Relaxed point defects in GaIn4Te5 (Cmcm)

Each is one defect in a periodic cell, named by the atoms that it adds and removes. Nearby atoms may have rearranged, and its site needn't be the most stable one. Unless it was free, the lattice is the bulk crystal's, which may come from another functional.

In in place of one Te atom (Ga8In33Te39, charge +3), relaxed in r2SCAN+rVV10:
80
Lattice="10.6623 -3.6913 0 0 -14.765 0 0 -7.3825 -17.7251" pbc="T T T"
In 10.439 -21.156 -17.233
Te 4.21 -17.169 -16.164
Te 6.385 -13.458 -16.174
Te 4.29 -9.795 -16.154
Te 6.413 -20.886 -16.127
Te 1.978 -20.777 -15.952
Te 8.678 -17.168 -15.981
Te 1.965 -13.478 -15.986
Te 0.006 -9.994 -15.978
Te 8.714 -9.693 -15.955
In 4.265 -19.609 -14.677
In 6.396 -15.914 -14.737
In 8.531 -12.335 -14.695
In 4.266 -12.248 -14.705
In 2.145 -8.653 -14.686
In 6.392 -8.59 -14.666
In 8.43 -19.622 -14.627
Ga -0.001 -12.291 -14.563
In 2.357 -15.836 -14.539
Ga 0.014 -20.098 -14.333
Ga 0.005 -12.294 -12.082
In 6.402 -15.944 -11.95
In 4.265 -19.65 -11.899
In 4.258 -12.266 -11.923
In 8.522 -12.309 -11.93
In 2.156 -8.633 -11.919
In 6.409 -8.605 -11.892
Ga 0.012 -4.956 -11.874
In 8.597 -19.743 -11.841
In 2.112 -16.027 -11.773
Te 8.674 -17.148 -10.717
Te 1.982 -13.437 -10.661
Te 0.002 -9.999 -10.684
Te 8.659 -9.795 -10.598
Te 2.039 -6.105 -10.608
Te 6.399 -20.886 -10.497
Te 0.016 -17.421 -10.544
Te 4.318 -17.193 -10.475
Te 6.384 -13.498 -10.504
Te 4.283 -9.819 -10.471
Te 6.373 -16.027 -7.224
Te 4.291 -12.338 -7.195
Te 6.375 -8.648 -7.191
Te 4.28 -4.964 -7.204
Te 8.66 -12.369 -7.079
Te 0.002 -12.148 -7.056
Te 2.006 -8.675 -7.103
Te 8.683 -19.757 -7.029
Te 1.987 -16.072 -7.025
Te 10.658 -8.45 -6.986
In 4.259 -17.259 -5.783
In 8.524 -17.201 -5.803
In 6.428 -13.574 -5.797
In 2.135 -13.515 -5.794
In 4.232 -9.865 -5.787
In 8.515 -9.852 -5.776
Ga 0.014 -9.811 -5.755
In 2.147 -6.163 -5.777
In 6.416 -6.178 -5.778
Ga 0.001 -2.44 -5.619
Ga 0.027 -9.789 -3.286
Ga 10.66 -6.126 -3.138
In 4.227 -17.272 -3.004
In 8.422 -17.265 -3.038
In 2.243 -13.576 -3.024
In 6.395 -13.633 -3.015
In 4.266 -9.894 -3.006
In 8.516 -9.76 -3.01
In 6.402 -6.177 -3.002
In 2.13 -6.111 -3.015
Te 10.659 -15.808 -1.883
Te 8.703 -12.397 -1.819
Te 1.955 -8.705 -1.77
Te 1.98 -16.07 -1.719
Te 8.671 -4.994 -1.729
Te -0.001 -4.748 -1.74
Te 4.313 -12.351 -1.557
Te 6.359 -8.642 -1.56
Te 4.27 -4.963 -1.566
Te 6.359 -16.054 -1.543

In in place of one Te atom (Ga8In33Te39, charge -1), relaxed in r2SCAN+rVV10:
80
Lattice="10.6623 -3.6913 0 0 -14.765 0 0 -7.3825 -17.7251" pbc="T T T"
In 3.84 -17.35 -17.016
Te 6.595 -20.922 -16.111
Te 4.354 -9.772 -16.089
Te 6.254 -13.666 -15.97
Te 1.838 -13.343 -15.904
Te -0.001 -9.938 -15.886
Te 8.797 -9.753 -15.917
Te 2.231 -20.716 -15.831
Te 0.333 -17.308 -15.806
Te 8.453 -17.044 -15.811
In 4.67 -19.256 -14.78
In 8.719 -19.644 -14.714
In 2.682 -15.8 -14.71
In 8.44 -12.327 -14.705
In 4.17 -12.234 -14.686
In 2.203 -8.551 -14.68
In 6.515 -8.574 -14.664
In 5.787 -16.307 -14.587
Ga 0.155 -19.653 -14.511
Ga 10.526 -15.925 -14.481
Ga 0.06 -19.672 -12.035
In 4.322 -19.616 -11.988
In 2.207 -15.973 -11.95
Ga 10.616 -15.972 -12.007
In 8.576 -19.685 -11.949
In 6.333 -16.004 -11.858
In 4.201 -12.251 -11.902
In 8.492 -12.297 -11.944
In 2.153 -8.602 -11.922
In 6.451 -8.553 -11.889
Te 0.05 -17.357 -10.677
Te 10.648 -13.643 -10.666
Te 8.723 -9.762 -10.659
Te 2.054 -6.062 -10.668
Te 8.654 -17.15 -10.623
Te 1.95 -13.422 -10.618
Te 6.445 -20.855 -10.483
Te 6.356 -13.474 -10.496
Te 4.302 -9.779 -10.481
Te 4.235 -17.221 -10.36
Te 6.356 -16.066 -7.263
Te 4.256 -12.39 -7.274
Te 6.373 -8.651 -7.265
Te 4.279 -4.985 -7.231
Te 1.955 -16.105 -7.067
Te 10.622 -15.866 -7.099
Te 8.644 -12.375 -7.108
Te 1.949 -8.691 -7.094
Te 10.621 -8.468 -7.051
Te 8.651 -19.788 -7.039
In 6.402 -13.6 -5.85
In 4.231 -9.903 -5.907
In 4.233 -17.276 -5.815
In 8.493 -17.229 -5.803
In 2.104 -13.547 -5.833
In 8.481 -9.851 -5.795
In 6.387 -6.218 -5.78
In 2.119 -6.147 -5.821
Ga 10.619 -13.555 -5.723
Ga 10.642 -6.167 -5.647
Ga 10.605 -13.564 -3.245
Ga 10.63 -6.171 -3.165
In 2.091 -13.566 -3.075
In 6.428 -13.614 -3.075
In 4.228 -9.912 -3.142
In 2.113 -6.107 -3.067
In 4.234 -17.272 -3.034
In 8.497 -17.231 -3.043
In 8.473 -9.86 -3.029
In 6.364 -6.206 -2.993
Te 1.951 -8.703 -1.895
Te 1.96 -16.091 -1.772
Te 10.643 -15.84 -1.802
Te 8.667 -12.406 -1.788
Te 10.611 -8.476 -1.773
Te 8.642 -5.013 -1.765
Te 4.271 -12.378 -1.684
Te 6.358 -16.048 -1.601
Te 6.286 -8.707 -1.579
Te 4.239 -4.962 -1.578

In in place of one Te atom (Ga8In33Te39, charge -3), relaxed in r2SCAN+rVV10:
80
Lattice="10.6623 -3.6913 0 0 -14.765 0 0 -7.3825 -17.7251" pbc="T T T"
In 4.25 -17.165 -16.873
Te 6.417 -13.509 -16.05
Te 6.324 -20.861 -16.017
Te 4.27 -9.803 -16.039
Te 1.95 -20.886 -15.876
Te 8.723 -17.145 -15.858
Te 8.662 -9.753 -15.863
Te 10.654 -21.048 -15.828
Te 10.651 -13.714 -15.827
Te 1.969 -13.446 -15.835
In 4.179 -19.193 -14.856
In 6.073 -16.252 -14.875
In 2.517 -16.177 -14.862
In 4.27 -12.313 -14.679
In 6.399 -8.54 -14.651
In 8.497 -19.686 -14.645
In 8.502 -12.308 -14.635
In 2.121 -8.611 -14.613
Ga 0.008 -19.67 -14.51
Ga 0.003 -12.338 -14.452
In 2.182 -16.021 -12.066
In 6.427 -15.963 -12.054
Ga 0.006 -19.673 -12.019
In 4.249 -19.631 -12.045
Ga 0.005 -12.336 -11.978
In 8.525 -19.682 -11.882
In 4.266 -12.285 -11.897
In 8.513 -12.311 -11.88
In 2.137 -8.595 -11.86
In 6.406 -8.549 -11.876
Te 0.033 -17.357 -10.654
Te 8.67 -17.146 -10.592
Te 2.016 -13.482 -10.633
Te 0.001 -9.997 -10.618
Te 8.672 -9.756 -10.624
Te 1.99 -6.054 -10.613
Te 6.362 -20.858 -10.456
Te 4.304 -17.182 -10.49
Te 6.389 -13.505 -10.456
Te 4.286 -9.813 -10.457
Te 6.365 -16.051 -7.266
Te 4.282 -12.36 -7.234
Te 6.375 -8.653 -7.249
Te 4.273 -4.976 -7.246
Te 8.684 -19.776 -7.085
Te 1.991 -16.086 -7.083
Te 10.651 -15.858 -7.072
Te 8.663 -12.39 -7.09
Te 1.99 -8.697 -7.064
Te 0.01 -4.775 -7.078
In 4.251 -17.275 -5.82
In 8.502 -17.229 -5.819
In 6.415 -13.599 -5.803
In 2.134 -13.541 -5.801
In 4.261 -9.89 -5.811
In 8.528 -9.842 -5.817
In 2.14 -6.153 -5.786
In 6.414 -6.186 -5.817
Ga 10.647 -13.543 -5.684
Ga 0.009 -2.467 -5.679
Ga 10.658 -13.521 -3.201
Ga 0.011 -2.467 -3.193
In 8.512 -17.216 -3.056
In 8.5 -9.806 -3.055
In 4.262 -17.265 -3.038
In 6.393 -13.572 -3.017
In 2.173 -13.533 -3.04
In 4.254 -9.89 -3.026
In 2.144 -6.158 -3.022
In 6.438 -6.231 -3.036
Te 1.989 -16.086 -1.779
Te 8.676 -12.371 -1.798
Te -0.001 -12.15 -1.816
Te 1.981 -8.712 -1.755
Te 10.66 -8.453 -1.785
Te 8.691 -4.999 -1.791
Te 6.379 -16.042 -1.587
Te 4.304 -4.964 -1.618
Te 4.278 -12.334 -1.545
Te 6.363 -8.67 -1.548

In in place of one Te atom (Ga8In33Te39, charge +2, atomic moments summing to 0.6 μB), relaxed in r2SCAN+rVV10:
80
Lattice="10.6623 -3.6913 0 0 -14.765 0 0 -7.3825 -17.7251" pbc="T T T"
In 10.63 -21.339 -17.289
Te 6.37 -13.447 -16.147
Te 4.322 -9.753 -16.121
Te 6.668 -20.783 -15.999
Te 3.979 -17.095 -16.035
Te 0.009 -9.933 -15.98
Te 8.777 -24.413 -15.904
Te 2.034 -20.735 -15.892
Te 8.617 -17.142 -15.913
Te 1.913 -13.466 -15.934
In 9.062 -19.683 -14.661
In 4.392 -19.562 -14.683
In 6.277 -15.923 -14.722
In 4.222 -12.254 -14.71
In 8.526 -12.306 -14.689
In 2.156 -8.624 -14.674
In 6.44 -8.518 -14.658
In 1.642 -15.992 -14.621
Ga 10.611 -15.919 -14.582
Ga 0.073 -20.065 -14.244
Ga 10.64 -15.955 -12.096
In 8.593 -19.724 -11.879
In 4.277 -19.648 -11.906
In 6.371 -15.944 -11.944
In 4.236 -12.261 -11.932
In 8.514 -12.29 -11.922
In 2.15 -8.617 -11.907
In 6.417 -8.59 -11.884
In 2.071 -16.027 -11.845
Ga 0.022 -4.918 -11.778
Te 8.653 -17.125 -10.719
Te 10.655 -13.669 -10.677
Te 1.952 -13.434 -10.695
Te 8.65 -9.797 -10.564
Te 2.066 -6.104 -10.575
Te 6.41 -20.871 -10.495
Te -0.001 -17.386 -10.472
Te 4.27 -17.181 -10.496
Te 6.368 -13.487 -10.513
Te 4.283 -9.812 -10.477
Te 6.357 -16.026 -7.254
Te 4.304 -12.339 -7.223
Te 6.365 -8.654 -7.191
Te 4.286 -4.964 -7.206
Te 8.655 -12.372 -7.086
Te 0.004 -12.17 -7.086
Te 2.013 -8.685 -7.084
Te 8.669 -19.788 -7.049
Te 1.988 -16.091 -7.042
Te 10.648 -8.472 -6.999
In 8.507 -17.221 -5.858
In 4.262 -17.263 -5.785
In 6.424 -13.583 -5.8
In 2.153 -13.531 -5.831
In 4.24 -9.889 -5.777
In 8.503 -9.857 -5.768
Ga 0.002 -9.835 -5.773
In 2.146 -6.16 -5.783
In 6.407 -6.192 -5.77
Ga 10.66 -6.147 -5.639
Ga 0.012 -9.813 -3.31
Ga 10.656 -6.137 -3.156
In 8.401 -17.285 -3.101
In 2.288 -13.595 -3.072
In 4.248 -17.274 -3.003
In 6.405 -13.626 -3.011
In 4.286 -9.93 -2.994
In 8.519 -9.788 -3.001
In 6.396 -6.198 -2.991
In 2.118 -6.103 -3.021
Te 0.009 -12.189 -2.014
Te 8.715 -12.413 -1.809
Te 1.961 -8.719 -1.813
Te 8.668 -4.994 -1.751
Te 1.985 -16.076 -1.747
Te 10.654 -8.437 -1.739
Te 4.262 -4.969 -1.566
Te 6.382 -16.056 -1.55
Te 4.321 -12.372 -1.529
Te 6.363 -8.664 -1.544

In in place of one Te atom (Ga8In33Te39, charge -2, atomic moments summing to 0.6 μB), relaxed in r2SCAN+rVV10:
80
Lattice="10.6623 -3.6913 0 0 -14.765 0 0 -7.3825 -17.7251" pbc="T T T"
In 4.091 -17.228 -16.909
Te 6.482 -20.923 -16.088
Te 4.306 -9.788 -16.054
Te 6.336 -13.583 -16
Te 2.074 -20.827 -15.858
Te 1.902 -13.371 -15.873
Te 8.72 -9.761 -15.884
Te 0.158 -17.337 -15.829
Te 8.586 -17.101 -15.835
Te 10.638 -13.679 -15.848
In 4.443 -19.27 -14.868
In 2.585 -15.958 -14.799
In 8.609 -19.683 -14.686
In 5.927 -16.274 -14.723
In 4.222 -12.271 -14.67
In 8.464 -12.318 -14.648
In 2.144 -8.597 -14.638
In 6.451 -8.569 -14.644
Ga 0.078 -19.664 -14.517
Ga 10.58 -15.984 -14.459
In 4.298 -19.618 -12.052
Ga 0.036 -19.675 -12.034
In 2.208 -15.994 -12.016
In 6.401 -15.971 -11.957
Ga 10.639 -16.004 -11.983
In 8.549 -19.683 -11.923
In 4.244 -12.269 -11.888
In 8.508 -12.302 -11.89
In 2.144 -8.607 -11.883
In 6.433 -8.553 -11.869
Te 0.051 -17.354 -10.683
Te 2.039 -6.051 -10.662
Te 8.664 -17.158 -10.595
Te 10.658 -13.671 -10.624
Te 1.989 -13.455 -10.628
Te 8.708 -9.751 -10.63
Te 6.399 -20.849 -10.478
Te 6.377 -13.487 -10.456
Te 4.297 -9.795 -10.46
Te 4.279 -17.208 -10.447
Te 6.358 -16.061 -7.262
Te 6.378 -8.651 -7.251
Te 4.269 -12.371 -7.244
Te 4.28 -4.984 -7.235
Te 8.67 -19.788 -7.054
Te 1.972 -16.097 -7.077
Te 10.64 -15.864 -7.08
Te 8.658 -12.381 -7.093
Te 1.976 -8.696 -7.073
Te 10.651 -8.469 -7.05
In 4.24 -17.278 -5.815
In 8.499 -17.231 -5.81
In 6.411 -13.601 -5.827
In 2.121 -13.549 -5.813
In 4.251 -9.893 -5.844
In 8.507 -9.848 -5.796
In 2.137 -6.153 -5.792
In 6.401 -6.204 -5.788
Ga 10.638 -13.551 -5.7
Ga 10.661 -6.162 -5.654
Ga 10.636 -13.545 -3.218
Ga 10.654 -6.167 -3.17
In 2.13 -13.554 -3.055
In 4.24 -9.901 -3.067
In 4.248 -17.275 -3.032
In 8.506 -17.231 -3.048
In 6.414 -13.599 -3.046
In 8.489 -9.838 -3.031
In 6.401 -6.22 -3.002
In 2.131 -6.144 -3.031
Te 1.979 -16.091 -1.769
Te 10.65 -15.846 -1.805
Te 8.672 -12.397 -1.787
Te 1.962 -8.715 -1.807
Te 10.637 -8.467 -1.771
Te 8.667 -5.009 -1.768
Te 6.371 -16.052 -1.594
Te 4.276 -12.368 -1.618
Te 6.33 -8.691 -1.551
Te 4.271 -4.965 -1.586

Ga in place of one Te atom (Ga9In32Te39, charge +1), relaxed in r2SCAN+rVV10:
80
Lattice="10.6623 -3.6913 0 0 -14.765 0 0 -7.3825 -17.7251" pbc="T T T"
Te 6.377 -13.412 -16.154
Te 6.471 -20.818 -16.091
Te 4.162 -17.142 -16.135
Te 4.328 -9.714 -16.119
Te 8.643 -16.99 -16.019
Te 1.974 -13.294 -15.997
Te 1.985 -20.81 -15.939
Te 0.013 -9.882 -15.947
Te 8.738 -9.693 -15.924
In 8.597 -19.471 -14.791
In 2.093 -15.765 -14.766
In 4.251 -19.616 -14.7
Ga 0.009 -17.52 -14.709
In 6.33 -15.868 -14.737
In 4.289 -12.166 -14.699
In 8.516 -12.24 -14.673
In 2.178 -8.572 -14.654
In 6.47 -8.533 -14.658
Ga 10.632 -15.869 -14.576
Ga 0.051 -19.939 -14.304
Ga 10.634 -15.981 -12.102
In 8.55 -19.783 -11.975
In 6.392 -16 -11.966
In 4.199 -19.731 -11.923
In 2.063 -16.099 -11.943
In 4.255 -12.308 -11.929
In 8.496 -12.34 -11.909
In 2.161 -8.656 -11.892
In 6.443 -8.656 -11.882
Ga 0.004 -5.264 -11.854
Te 1.947 -13.518 -10.757
Te 10.642 -21.224 -10.702
Te 8.669 -17.21 -10.747
Te 10.654 -13.719 -10.671
Te 4.254 -17.228 -10.563
Te 6.391 -20.902 -10.544
Te 6.358 -13.568 -10.506
Te 4.295 -9.872 -10.476
Te 8.597 -9.89 -10.47
Te 2.079 -6.194 -10.468
Te 6.376 -16.04 -7.278
Te 4.282 -12.351 -7.263
Te 6.369 -8.644 -7.255
Te 4.299 -4.952 -7.26
Te 8.686 -19.767 -7.097
Te 1.993 -16.075 -7.096
Te 10.659 -15.847 -7.09
Te 8.674 -12.392 -7.09
Te 1.986 -8.701 -7.094
Te 10.658 -8.459 -7.07
In 4.258 -17.256 -5.832
In 8.518 -17.222 -5.835
In 6.411 -13.581 -5.841
In 2.139 -13.53 -5.83
In 4.247 -9.886 -5.834
In 8.511 -9.843 -5.831
In 2.152 -6.151 -5.843
In 6.425 -6.183 -5.831
Ga 0.001 -9.848 -5.701
Ga 0.009 -2.453 -5.696
Ga 0.002 -9.837 -3.223
Ga 0.007 -2.452 -3.215
In 4.264 -17.251 -3.056
In 8.528 -17.209 -3.076
In 6.422 -13.572 -3.061
In 2.142 -13.525 -3.072
In 4.247 -9.88 -3.059
In 8.52 -9.834 -3.074
In 6.422 -6.181 -3.057
In 2.149 -6.144 -3.087
Te 1.989 -16.071 -1.812
Te 8.689 -12.378 -1.807
Te 0.004 -12.128 -1.815
Te 1.976 -8.685 -1.815
Te 8.688 -4.99 -1.812
Te 0.005 -4.761 -1.835
Te 6.393 -16.03 -1.627
Te 4.286 -12.346 -1.636
Te 6.375 -8.65 -1.638
Te 4.282 -4.957 -1.643

Ga in place of one Te atom (Ga9In32Te39, charge +3), relaxed in r2SCAN+rVV10:
80
Lattice="10.6623 -3.6913 0 0 -14.765 0 0 -7.3825 -17.7251" pbc="T T T"
Ga 4.056 -17.43 -17.512
Te 4.3 -9.849 -16.182
Te 6.342 -20.772 -16.103
Te 6.277 -13.686 -16.08
Te 0.12 -17.423 -15.954
Te 8.579 -17.128 -15.974
Te 0.036 -10 -15.991
Te 8.692 -9.818 -16.019
Te 2.12 -20.76 -15.933
Te 1.957 -13.608 -15.937
In 8.595 -19.691 -14.767
In 6.416 -8.592 -14.772
In 4.297 -19.279 -14.736
In 8.5 -12.384 -14.743
In 4.199 -12.287 -14.727
In 2.211 -8.616 -14.727
Ga 0.023 -19.758 -14.607
In 2.196 -16.094 -14.552
Ga 10.635 -15.982 -14.594
In 6.355 -16.07 -14.54
Ga 10.653 -23.436 -12.131
Ga 10.647 -15.983 -12.112
In 8.566 -19.71 -12.013
In 8.529 -12.335 -11.983
In 4.246 -12.249 -11.958
In 2.165 -8.653 -11.972
In 6.429 -8.618 -11.995
In 4.246 -19.585 -11.901
In 2.214 -16.054 -11.737
In 6.358 -16.016 -11.724
Te 10.653 -21.136 -10.728
Te 8.708 -17.189 -10.706
Te 1.97 -13.444 -10.714
Te 0.011 -10.005 -10.708
Te 8.686 -9.793 -10.709
Te 2.003 -6.091 -10.747
Te 6.399 -20.884 -10.619
Te 6.374 -13.476 -10.521
Te 4.312 -9.801 -10.518
Te 4.289 -17.252 -10.295
Te 4.284 -12.397 -7.268
Te 6.432 -8.594 -7.286
Te 6.381 -16.021 -7.145
Te 1.932 -8.663 -7.073
Te 4.273 -4.952 -7.117
Te 8.668 -19.752 -6.986
Te 1.965 -16.063 -6.967
Te 10.647 -15.831 -6.985
Te 8.695 -12.365 -6.972
Te 10.658 -8.433 -6.931
In 4.262 -9.862 -6.03
In 2.15 -13.498 -5.762
In 6.406 -13.537 -5.77
In 4.242 -17.231 -5.716
In 8.518 -17.218 -5.712
In 8.481 -9.809 -5.743
In 2.128 -6.172 -5.73
In 6.418 -6.202 -5.741
Ga 0.025 -9.841 -5.6
Ga 10.646 -6.121 -5.56
In 4.306 -9.847 -3.276
Ga 0.01 -9.896 -3.1
Ga 10.637 -6.109 -3.078
In 8.476 -17.217 -2.955
In 6.54 -13.563 -2.984
In 2.052 -13.529 -2.999
In 8.522 -9.844 -2.974
In 2.139 -6.084 -2.958
In 6.372 -6.147 -2.952
In 4.231 -17.186 -2.945
Te 2.117 -8.737 -1.769
Te 1.961 -16.033 -1.67
Te 10.63 -15.844 -1.685
Te 8.751 -12.353 -1.677
Te 4.29 -12.245 -1.664
Te 10.634 -8.445 -1.706
Te 8.632 -4.996 -1.672
Te 6.273 -8.7 -1.557
Te 6.363 -15.973 -1.511
Te 4.265 -4.914 -1.534

Ga in place of one Te atom (Ga9In32Te39, charge -1), relaxed in r2SCAN+rVV10:
80
Lattice="10.6623 -3.6913 0 0 -14.765 0 0 -7.3825 -17.7251" pbc="T T T"
Te 6.317 -20.943 -16.129
Te 4.203 -17.162 -16.121
Te 6.368 -13.404 -16.121
Te 4.269 -9.824 -16.061
Te 1.998 -20.844 -15.89
Te 0.025 -17.461 -15.925
Te 2.012 -13.463 -15.947
Te 0.039 -9.97 -15.931
Te 8.68 -9.781 -15.884
Ga 8.702 -17.127 -15.293
In 8.528 -19.659 -14.896
In 6.448 -15.961 -14.871
In 4.267 -19.611 -14.683
In 8.54 -12.349 -14.654
In 6.401 -8.59 -14.652
In 2.091 -15.987 -14.65
Ga 0.027 -12.289 -14.558
In 4.236 -12.294 -14.64
In 2.147 -8.615 -14.638
Ga 0.007 -19.706 -14.496
In 8.512 -19.726 -12.088
Ga 0.079 -12.261 -12.063
Ga 0.003 -19.672 -12.018
In 6.358 -15.912 -12.047
In 4.264 -19.625 -11.902
In 2.132 -15.998 -11.888
In 4.246 -12.299 -11.861
In 8.531 -12.33 -11.894
In 2.131 -8.617 -11.882
In 6.406 -8.561 -11.879
Te 8.66 -17.148 -10.786
Te 10.632 -21.052 -10.66
Te 1.997 -13.474 -10.577
Te 0.008 -9.975 -10.594
Te 8.676 -9.769 -10.642
Te 2 -6.059 -10.638
Te 6.397 -20.851 -10.487
Te 4.294 -17.171 -10.477
Te 6.396 -13.501 -10.457
Te 4.283 -9.81 -10.462
Te 6.376 -16.039 -7.261
Te 6.372 -8.653 -7.257
Te 4.282 -12.346 -7.229
Te 4.286 -4.965 -7.239
Te 8.679 -19.773 -7.072
Te 1.983 -16.082 -7.073
Te 10.657 -15.846 -7.059
Te 8.677 -12.389 -7.07
Te 1.991 -8.698 -7.069
Te 10.66 -8.46 -7.061
In 4.256 -17.261 -5.818
In 8.509 -17.223 -5.816
In 6.414 -13.586 -5.814
In 2.137 -13.538 -5.805
In 4.259 -9.879 -5.805
In 8.512 -9.837 -5.82
In 2.141 -6.152 -5.807
In 6.416 -6.198 -5.813
Ga 0.002 -9.846 -5.671
Ga 0.001 -2.463 -5.665
Ga 0.001 -9.849 -3.188
Ga 0.002 -2.464 -3.18
In 8.513 -17.22 -3.058
In 8.511 -9.836 -3.062
In 4.253 -17.26 -3.039
In 6.414 -13.585 -3.032
In 2.14 -13.536 -3.047
In 4.26 -9.882 -3.023
In 2.14 -6.155 -3.049
In 6.416 -6.199 -3.03
Te 1.986 -16.081 -1.776
Te 10.655 -15.846 -1.799
Te 8.679 -12.378 -1.784
Te 1.981 -8.698 -1.783
Te 10.651 -8.468 -1.791
Te 8.68 -4.998 -1.786
Te 6.379 -16.046 -1.599
Te 4.281 -12.352 -1.611
Te 6.39 -8.659 -1.583
Te 4.279 -4.965 -1.619

Ga in place of one Te atom (Ga9In32Te39, charge -3), loosely relaxed in r2SCAN+rVV10:
80
Lattice="10.6623 -3.6913 0 0 -14.765 0 0 -7.3825 -17.7251" pbc="T T T"
Ga 4.312 -17.173 -16.768
Te 6.415 -13.497 -16.054
Te 6.354 -20.866 -16.04
Te 4.276 -9.797 -16.046
Te 1.963 -20.872 -15.888
Te 8.714 -17.141 -15.864
Te 1.974 -13.445 -15.853
Te 8.663 -9.754 -15.867
Te 0.009 -17.361 -15.847
Te 10.66 -13.706 -15.836
In 2.575 -16.2 -14.964
In 4.213 -19.16 -14.942
In 6.05 -16.25 -14.925
In 8.519 -19.687 -14.655
In 4.265 -12.306 -14.682
In 6.401 -8.537 -14.652
In 8.509 -12.308 -14.638
In 2.131 -8.598 -14.621
Ga 0.015 -19.668 -14.519
Ga 0.005 -12.336 -14.466
In 2.197 -16.029 -12.151
In 4.255 -19.614 -12.115
In 6.412 -15.969 -12.101
Ga 0.01 -19.671 -12.028
Ga 0.008 -12.334 -11.993
In 8.531 -19.685 -11.895
In 4.259 -12.284 -11.901
In 8.513 -12.309 -11.884
In 2.14 -8.591 -11.867
In 6.409 -8.547 -11.878
Te 0.053 -17.345 -10.683
Te 2.011 -13.507 -10.663
Te 8.658 -17.137 -10.627
Te 0.004 -9.996 -10.628
Te 8.677 -9.752 -10.627
Te 2.014 -6.04 -10.643
Te 6.35 -20.844 -10.487
Te 4.3 -17.183 -10.526
Te 6.386 -13.518 -10.48
Te 4.287 -9.813 -10.461
Te 6.365 -16.045 -7.26
Te 4.282 -12.349 -7.217
Te 6.367 -8.657 -7.235
Te 4.277 -4.984 -7.227
Te 8.67 -19.783 -7.067
Te 1.987 -16.084 -7.08
Te 10.654 -15.854 -7.05
Te 10.66 -8.47 -7.053
Te 8.665 -12.382 -7.047
Te 1.995 -8.701 -7.048
In 4.25 -17.273 -5.818
In 8.499 -17.23 -5.811
In 6.407 -13.599 -5.787
In 2.138 -13.544 -5.789
In 4.264 -9.886 -5.776
In 8.511 -9.831 -5.776
In 2.137 -6.154 -5.773
In 6.408 -6.201 -5.778
Ga 10.658 -13.54 -5.658
Ga 0.006 -2.464 -5.67
Ga 10.656 -13.522 -3.176
Ga 0.006 -2.471 -3.186
In 8.506 -17.222 -3.05
In 4.259 -17.273 -3.037
In 6.385 -13.568 -3.002
In 2.169 -13.53 -3.028
In 4.24 -9.889 -2.985
In 8.457 -9.793 -3.01
In 6.426 -6.273 -2.991
In 2.129 -6.165 -3.011
Te 1.988 -16.087 -1.78
Te 10.654 -15.848 -1.803
Te 8.668 -12.373 -1.782
Te 10.646 -8.453 -1.775
Te 8.686 -5.005 -1.785
Te 1.966 -8.706 -1.73
Te 6.372 -16.045 -1.587
Te 4.288 -4.967 -1.61
Te 4.271 -12.343 -1.528
Te 6.32 -8.693 -1.461

Ga in place of one Te atom (Ga9In32Te39, charge +2, atomic moments summing to 0.6 μB), loosely relaxed in r2SCAN+rVV10:
80
Lattice="10.6623 -3.6913 0 0 -14.765 0 0 -7.3825 -17.7251" pbc="T T T"
Ga 3.976 -17.433 -17.543
Te 4.312 -9.838 -16.157
Te 6.343 -20.732 -16.062
Te 6.254 -13.753 -16.029
Te 0.049 -9.999 -15.957
Te 8.703 -9.812 -15.981
Te 2.181 -20.684 -15.888
Te 0.148 -17.408 -15.924
Te 8.558 -17.112 -15.919
Te 1.965 -13.628 -15.899
In 6.42 -8.55 -14.751
In 8.618 -19.681 -14.735
In 4.362 -19.08 -14.684
In 8.477 -12.408 -14.74
In 4.203 -12.291 -14.713
In 2.224 -8.564 -14.724
Ga 0.046 -19.742 -14.581
In 6.158 -16.24 -14.563
Ga 10.631 -15.998 -14.559
In 2.299 -16.143 -14.534
Ga 0.007 -19.737 -12.101
Ga 10.655 -15.998 -12.076
In 8.574 -19.706 -11.976
In 8.519 -12.344 -11.978
In 2.17 -8.628 -11.965
In 6.432 -8.59 -11.971
In 4.255 -19.59 -11.889
In 4.254 -12.254 -11.94
In 6.364 -16.02 -11.763
In 2.24 -16.063 -11.725
Te 0.005 -17.437 -10.698
Te 8.705 -17.18 -10.669
Te 1.983 -13.453 -10.685
Te 0.018 -9.997 -10.711
Te 8.685 -9.799 -10.709
Te 2.005 -6.089 -10.701
Te 6.413 -20.878 -10.566
Te 6.378 -13.486 -10.507
Te 4.312 -9.797 -10.516
Te 4.314 -17.244 -10.26
Te 4.278 -12.394 -7.27
Te 6.424 -8.604 -7.282
Te 6.381 -16.024 -7.167
Te 4.284 -4.96 -7.153
Te 1.935 -8.658 -7.077
Te 8.669 -19.756 -6.996
Te 1.966 -16.074 -6.995
Te 10.648 -15.839 -7.032
Te 8.68 -12.36 -7.031
Te 10.651 -8.436 -6.971
In 4.255 -9.865 -6.011
In 2.138 -13.51 -5.784
In 6.414 -13.54 -5.793
In 8.491 -9.821 -5.762
In 2.13 -6.148 -5.754
In 4.246 -17.245 -5.744
In 8.523 -17.213 -5.738
In 6.415 -6.203 -5.747
Ga 10.66 -13.537 -5.649
Ga 10.649 -6.132 -5.582
In 4.285 -9.854 -3.257
Ga 10.642 -13.579 -3.155
Ga 10.635 -6.125 -3.097
In 4.236 -17.205 -2.966
In 8.487 -17.219 -2.976
In 6.526 -13.569 -3.01
In 2.049 -13.54 -3.023
In 8.514 -9.848 -2.993
In 6.369 -6.159 -2.958
In 2.138 -6.068 -2.989
Te 2.054 -8.715 -1.837
Te 1.962 -16.044 -1.695
Te 10.633 -15.834 -1.714
Te 8.733 -12.364 -1.698
Te 4.283 -12.284 -1.694
Te 10.626 -8.45 -1.718
Te 8.636 -4.999 -1.691
Te 6.284 -8.703 -1.574
Te 6.368 -15.983 -1.534
Te 4.263 -4.921 -1.534
